Relaxed surfaces of PdGa2Te4 (I4/m)

Miller indices refer to the conventional cell with roughly a = 7.8 Å, c = 6.8 Å. A slab's termination, or an adsorbate's site, needn't be the most stable one. Unless it was free, the lattice is the bulk crystal's, which may come from another functional.

A (101) slab (6 Ga, 3 Pd and 12 Te atoms), relaxed in r2SCAN:
21
Lattice="6.5263 0 0 -1.8269 6.2654 0 0 0 27.724" pbc="T T F"
Te 2.296 1.567 6.938
Te 3.817 4.82 7.793
Ga 4.447 0.896 8.022
Pd 1.691 3.496 8.633
Te -0.439 2.219 9.608
Ga -1.522 5.953 9.92
Te 1.09 5.565 10.184
Te 4.273 4.989 12.305
Ga 0.367 4.613 12.593
Te 1.105 2.083 13.017
Pd 5.481 0.784 13.862
Te 1.503 5.751 14.707
Ga 2.241 3.221 15.131
Te 4.862 2.845 15.419
Te 1.519 2.269 17.54
Ga 4.13 1.881 17.804
Te 3.047 5.615 18.116
Pd 0.917 4.338 19.091
Ga -0.012 0.673 19.702
Te 5.318 3.014 19.931
Te 2.139 0.001 20.786

A (110) slab (12 Ga, 6 Pd and 24 Te atoms), relaxed in r2SCAN:
42
Lattice="6.5263 0 0 -0.7813 11.7203 0 0 0 30.8941" pbc="T T F"
Te 0.612 4.078 7.853
Te 4.184 11.027 8.098
Pd 6.149 1.612 8.466
Te 3.638 6.543 9.042
Ga 6.035 5.744 9.647
Ga 4.543 8.827 9.837
Ga 3.349 0.055 10.067
Ga 1.289 2.885 10.119
Te 0.582 8.216 10.063
Te 3.926 2.642 10.214
Te 0.703 0.249 10.386
Te 0.168 4.416 11.919
Te 3.323 10.04 11.913
Pd 1.142 8.714 12.626
Pd 4.625 2.978 12.728
Te 5.455 7.462 13.397
Te 2.524 1.565 13.481
Te 1.709 9.163 15.18
Te 5.321 3.356 15.256
Ga -0.359 5.873 15.416
Ga 4.34 8.815 15.405
Ga 1.405 2.917 15.478
Ga 2.451 11.695 15.489
Te 2.251 5.434 15.638
Te 5.082 11.347 15.714
Te 5.048 7.226 17.413
Te 2.117 1.328 17.497
Pd 2.946 5.813 18.167
Pd 6.43 0.076 18.268
Te 0.877 4.374 18.975
Te 3.467 10.47 18.981
Te 0.343 8.542 20.508
Te 3.646 6.148 20.68
Te 0.464 0.574 20.831
Ga -0.243 5.906 20.775
Ga 4.222 8.735 20.827
Ga 2.247 11.684 21.057
Ga 1.537 3.046 21.247
Te 3.934 2.247 21.852
Pd 1.422 7.178 22.428
Te 2.606 9.484 22.796
Te 0.434 4.713 23.041

A (112) slab (8 Ga, 4 Pd and 16 Te atoms), relaxed in r2SCAN:
28
Lattice="6.5263 0 0 0 11.076 0 0 0 25.7581" pbc="T T F"
Te 5.651 0.817 7.04
Te 4.175 8.649 7.781
Pd 3.564 0.058 8.427
Ga 0.338 2.194 8.726
Te 2.937 2.601 8.835
Ga 6.33 8.537 9.025
Te 1.449 10.382 9.886
Te 0.986 6.351 9.958
Te 6.094 2.968 11.118
Ga 2.225 2.8 11.398
Pd 5.452 5.529 11.412
Ga 2.189 8.289 11.363
Te 4.8 8.066 11.802
Te 3.31 4.785 12.799
Te 2.952 0.753 12.959
Te 1.462 8.548 13.956
Pd 0.81 0.009 14.346
Ga 4.037 2.738 14.36
Ga 4.073 8.325 14.396
Te 0.168 2.57 14.64
Te 5.275 10.263 15.8
Te 4.813 6.232 15.872
Ga 6.458 8.077 16.734
Te 3.325 2.937 16.923
Ga 5.924 3.344 17.032
Pd 2.698 5.48 17.331
Te 2.087 7.965 17.977
Te 0.611 4.721 18.718

A (111) slab (10 Ga, 5 Pd and 20 Te atoms), relaxed in r2SCAN with the first 12 atoms held:
35
Lattice="10.4418 0 0 4.5674 9.3899 0 0 0 24.9025" pbc="T T F"
Te 8.693 8.435 10.87
Te 6.166 4.751 11.282
Pd 10.442 6.532 11.46
Te 4.275 8.314 11.639
Te 12.191 4.63 12.051
Ga 7.016 1.123 12.541
Ga 4.079 5.818 12.541
Te 9.346 2.311 13.03
Te 11.387 8.017 13.442
Pd 0.654 0.409 13.621
Te 4.929 2.19 13.799
Te 6.97 7.897 14.211
Te 4.365 2.322 7.007
Pd 2.584 0.517 7.384
Te 6.23 7.313 7.639
Te 3.582 4.785 8.031
Ga 8.603 8.323 8.294
Te 1.001 1.454 9.292
Pd 5.352 3.278 9.261
Te 9.652 5.103 9.375
Ga 12.021 3.928 9.462
Te 6.979 1.322 9.839
Ga 9.243 2.589 10.316
Ga 6.323 7.22 10.308
Ga 9.298 9.136 14.82
Ga 12.305 4.323 14.965
Te 4.152 5.608 15.173
Te 1.468 1.807 15.7
Pd 5.861 3.702 15.753
Ga 9.556 3.026 15.978
Te 10.239 5.473 15.994
Te 7.476 1.782 16.562
Ga 7.423 7.293 16.765
Te 9.181 9.015 17.419
Te 6.705 5.137 17.794
